Relaxed crystal structures

Co3S4 (Fd-3m), relaxed in r2SCAN:
{"group": "Fd-3m", "origin": 2, "cell": {"a": 9.452}, "sites": [["Co", "8a", 0.125, 0.125, 0.125], ["Co", "16d", 0.5, 0.5, 0.5], ["S", "32e", 0.2619, 0.2619, 0.2619]]}

Fe4Co3 (R-3m), relaxed in r2SCAN:
{"group": "R-3m", "cell": {"a": 4.009, "c": 17.146}, "sites": [["Fe", "6c", 0, 0, 0.143], ["Fe", "6c", 0, 0, 0.4275], ["Co", "3a", 0, 0, 0], ["Co", "6c", 0, 0, 0.286]]}
